Relaxed structures: TiTa3O6

In TiTa3O6, one O atom in 24 (4-fold site) was replaced by P, S or Cl. All runs used one cell of 40 atoms, in which the atoms and the lattice relaxed.

TiTa3O6 (R-3), relaxed in r2SCAN:
{"group": "R-3", "cell": {"a": 7.9, "c": 14.429}, "sites": [["O", "18f", 0.0274, 0.2085, 0.6735], ["O", "18f", 0.074, 0.2371, 0.1657], ["Ta", "18f", 0.0225, 0.2167, 0.4226], ["Ti", "6c", 0, 0, 0.2255]]}

TiTa3O6 (R-3), relaxed in PBEsol:
{"group": "R-3", "cell": {"a": 7.857, "c": 14.388}, "sites": [["O", "18f", 0.0297, 0.2104, 0.6732], ["O", "18f", 0.0698, 0.2369, 0.1655], ["Ta", "18f", 0.0244, 0.2192, 0.4225], ["Ti", "6c", 0, 0, 0.2267]]}

P substituting for O (4-fold site) in TiTa3O6 (R-3), 1 in 24, spin-polarized, relaxed in r2SCAN:
40
Lattice="-8.0551 0.0216 0.078 4.0461 -6.8105 -0.0206 3.9386 -2.3034 9.621" pbc="T T T"
O 1.713 -4.783 0.01
O -0.884 -5.71 0.139
P -0.438 -2.5 0.156
Ta -5.019 -3.652 1.324
Ta -4.795 -0.771 1.347
Ta -2.462 -2.398 1.361
Ti -0.155 -4.446 1.621
O 3.677 -5.245 2.358
O 1.321 -3.581 2.438
O -6.542 -0.56 2.438
O 0.235 -6.171 2.462
O -1.692 -4.021 2.553
O -1.434 -1.061 2.553
Ti 4.012 -6.861 3.257
Ta -3.404 -3.756 3.609
Ta -5.736 -2.158 3.573
Ta -3.185 -0.912 3.603
O 0.529 -1.485 4.72
O 2.413 -6.635 4.771
O -3.154 -5.622 4.759
O 3.043 -3.546 4.882
O -0.7 -7.681 4.961
O -2.551 -2.427 4.973
Ta 5.631 -7.057 6.049
Ta 3.015 -8.149 6.141
Ta 3.308 -5.354 6.101
Ti -4.071 -2.257 6.449
O -1.212 -5.71 7.142
O 1.597 -5.041 7.186
O -3.582 -3.895 7.155
O -0.414 -2.961 7.244
O 2.344 -1.849 7.225
O 1.238 -7.96 7.257
Ti -0.011 -4.601 8.059
Ta 5.11 -5.542 8.251
Ta 4.691 -8.331 8.354
Ta 2.351 -6.613 8.4
O -1.539 -4.411 9.509
O 0.528 -6.019 9.579
O 0.772 -3.305 9.624

P substituting for O (4-fold site) in TiTa3O6 (R-3), 1 in 24, spin-polarized, relaxed in PBEsol:
40
Lattice="-8.0131 0.0181 0.0761 4.0222 -6.7693 -0.0185 3.919 -2.2901 9.5876" pbc="T T T"
O 1.672 -4.768 0.033
O -0.902 -5.689 0.123
P -0.434 -2.461 0.148
Ta -5.012 -3.63 1.322
Ta -4.763 -0.759 1.341
Ta -2.448 -2.407 1.356
Ti -0.147 -4.416 1.575
O -2.47 -7.3 2.402
O 0.265 -6.129 2.449
O 3.625 -5.213 2.354
O 1.292 -3.527 2.439
O -1.696 -4.026 2.531
O -1.409 -1.083 2.536
Ti 3.995 -6.822 3.257
Ta -3.384 -3.754 3.599
Ta -5.719 -2.131 3.569
Ta -3.149 -0.899 3.593
O -3.118 -5.591 4.749
O 0.52 -1.489 4.707
O 2.403 -6.582 4.751
O -0.68 -7.619 4.944
O 3.019 -3.516 4.871
O -2.528 -2.428 4.952
Ta 5.618 -7.025 6.028
Ta 2.985 -8.107 6.118
Ta 3.294 -5.303 6.078
Ti -4.053 -2.252 6.417
O -1.193 -5.704 7.12
O 1.602 -4.987 7.145
O -3.536 -3.874 7.145
O 1.22 -7.892 7.23
O -0.44 -2.948 7.212
O 2.322 -1.862 7.211
Ti -0.005 -4.583 8.05
Ta 5.09 -5.51 8.228
Ta 4.655 -8.302 8.325
Ta 2.32 -6.561 8.377
O 0.511 -6.006 9.546
O -1.542 -4.377 9.484
O 0.782 -3.291 9.589

S substituting for O (4-fold site) in TiTa3O6 (R-3), 1 in 24, relaxed in r2SCAN:
40
Lattice="-8.0239 0.023 0.0703 4.0319 -6.8109 -0.0257 3.9329 -2.2913 9.665" pbc="T T T"
O 1.666 -4.738 0.011
O -0.875 -5.686 0.131
S -0.445 -2.55 0.164
Ta -4.993 -3.615 1.331
Ta -4.771 -0.789 1.348
Ta -2.492 -2.378 1.385
Ti -0.122 -4.525 1.655
O 3.658 -5.235 2.369
O 1.292 -3.557 2.438
O 0.25 -6.156 2.501
O -1.667 -4.017 2.526
O -1.401 -1.072 2.537
O -6.504 -0.547 2.455
Ti 3.997 -6.849 3.262
Ta -3.389 -3.752 3.61
Ta -5.712 -2.149 3.584
Ta -3.15 -0.924 3.622
O 0.538 -1.479 4.736
O 2.415 -6.641 4.767
O -3.125 -5.614 4.76
O 3.03 -3.539 4.905
O -0.68 -7.678 4.971
O -2.535 -2.439 4.987
Ta 3.019 -8.158 6.145
Ta 5.622 -7.044 6.067
Ta 3.304 -5.357 6.108
Ti -4.061 -2.255 6.461
O -1.207 -5.695 7.187
O 1.614 -5.028 7.235
O -3.589 -3.889 7.203
O 1.242 -7.956 7.277
O -0.403 -2.954 7.282
O 2.345 -1.832 7.257
Ti 0.001 -4.582 8.124
Ta 5.085 -5.533 8.249
Ta 4.678 -8.297 8.369
Ta 2.358 -6.627 8.373
O 0.556 -5.976 9.609
O -1.554 -4.389 9.552
O 0.792 -3.273 9.667

S substituting for O (4-fold site) in TiTa3O6 (R-3), 1 in 24, relaxed in PBEsol:
40
Lattice="-7.9818 0.021 0.0662 4.0092 -6.7685 -0.0228 3.9164 -2.2777 9.632" pbc="T T T"
O 1.635 -4.724 0.031
O -0.895 -5.668 0.114
S -0.44 -2.524 0.155
Ta -4.986 -3.596 1.326
Ta -4.735 -0.767 1.341
Ta -2.467 -2.386 1.376
Ti -0.121 -4.493 1.614
O -2.438 -7.28 2.417
O 3.604 -5.205 2.363
O 1.264 -3.499 2.433
O 0.286 -6.112 2.489
O -1.675 -4.025 2.512
O -1.371 -1.098 2.523
Ti 3.981 -6.807 3.267
Ta -3.373 -3.747 3.598
Ta -5.691 -2.121 3.574
Ta -3.112 -0.913 3.608
O 2.406 -6.585 4.748
O 0.532 -1.481 4.723
O -3.088 -5.579 4.75
O 3.003 -3.51 4.892
O -0.66 -7.614 4.951
O -2.512 -2.44 4.965
Ta 5.609 -7.01 6.048
Ta 2.988 -8.112 6.121
Ta 3.296 -5.306 6.089
Ti -4.042 -2.245 6.423
O -1.182 -5.687 7.163
O 1.623 -4.97 7.201
O -3.54 -3.866 7.191
O -0.429 -2.938 7.246
O 2.321 -1.846 7.24
O 1.223 -7.884 7.251
Ti 0.01 -4.556 8.111
Ta 5.075 -5.497 8.229
Ta 4.645 -8.265 8.339
Ta 2.331 -6.575 8.35
O -1.548 -4.349 9.526
O 0.541 -5.962 9.58
O 0.808 -3.26 9.631

Cl substituting for O (4-fold site) in TiTa3O6 (R-3), 1 in 24, spin-polarized, relaxed in r2SCAN:
40
Lattice="-8.0003 0.0191 0.0508 4.0167 -6.8439 -0.021 3.9436 -2.2939 9.6857" pbc="T T T"
O -0.923 -5.693 0.124
O 1.512 -4.696 0.094
Cl -0.377 -2.313 0.166
Ta -4.963 -3.619 1.331
Ta -4.766 -0.811 1.341
Ta -2.489 -2.376 1.383
Ti -0.012 -4.645 1.666
O 3.67 -5.246 2.372
O -1.616 -3.977 2.418
O 0.228 -6.212 2.538
O 1.293 -3.562 2.463
O -1.392 -1.054 2.505
O -6.478 -0.581 2.456
Ti 3.982 -6.864 3.266
Ta -3.339 -3.772 3.58
Ta -5.673 -2.171 3.58
Ta -3.121 -0.969 3.626
O 0.568 -1.49 4.746
O 2.419 -6.685 4.761
O -3.092 -5.648 4.754
O 3.052 -3.569 4.927
O -0.666 -7.743 4.982
O -2.499 -2.471 4.976
Ta 3.032 -8.203 6.132
Ta 5.616 -7.083 6.087
Ta 3.318 -5.405 6.116
Ti -4.071 -2.305 6.45
O -1.209 -5.725 7.215
O -3.58 -3.937 7.222
O 1.256 -8.016 7.271
O 1.635 -5.058 7.27
O -0.382 -2.96 7.278
O 2.345 -1.834 7.298
Ti 0.019 -4.572 8.132
Ta 2.301 -6.713 8.337
Ta 5.083 -5.562 8.251
Ta 4.638 -8.322 8.377
O 0.603 -5.981 9.615
O -1.542 -4.419 9.565
O 0.804 -3.268 9.664

Cl substituting for O (4-fold site) in TiTa3O6 (R-3), 1 in 24, spin-polarized, relaxed in PBEsol:
40
Lattice="-7.9692 0.0209 0.0502 4.0028 -6.8045 -0.0166 3.9294 -2.287 9.6437" pbc="T T T"
O -0.93 -5.676 0.119
O 1.504 -4.681 0.101
Cl -0.384 -2.324 0.155
Ta -4.961 -3.598 1.326
Ta -4.736 -0.788 1.331
Ta -2.473 -2.382 1.374
Ti -0.013 -4.62 1.644
O -2.431 -7.352 2.425
O 3.625 -5.221 2.362
O -1.623 -3.982 2.415
O 0.26 -6.171 2.536
O 1.268 -3.516 2.457
O -1.367 -1.077 2.488
Ti 3.973 -6.829 3.264
Ta -3.332 -3.766 3.569
Ta -5.66 -2.143 3.57
Ta -3.09 -0.961 3.612
O 2.413 -6.637 4.742
O -3.065 -5.615 4.74
O 0.557 -1.491 4.726
O 3.03 -3.545 4.907
O -0.647 -7.684 4.962
O -2.487 -2.471 4.957
Ta 3.007 -8.16 6.109
Ta 5.609 -7.053 6.06
Ta 3.314 -5.358 6.093
Ti -4.053 -2.289 6.418
O 1.241 -7.947 7.249
O -1.186 -5.713 7.178
O 1.645 -5.005 7.234
O -3.54 -3.91 7.206
O -0.405 -2.95 7.237
O 2.323 -1.848 7.269
Ti 0.027 -4.553 8.104
Ta 5.079 -5.534 8.222
Ta 4.617 -8.294 8.342
Ta 2.294 -6.657 8.318
O -1.541 -4.383 9.53
O 0.58 -5.969 9.577
O 0.817 -3.26 9.621
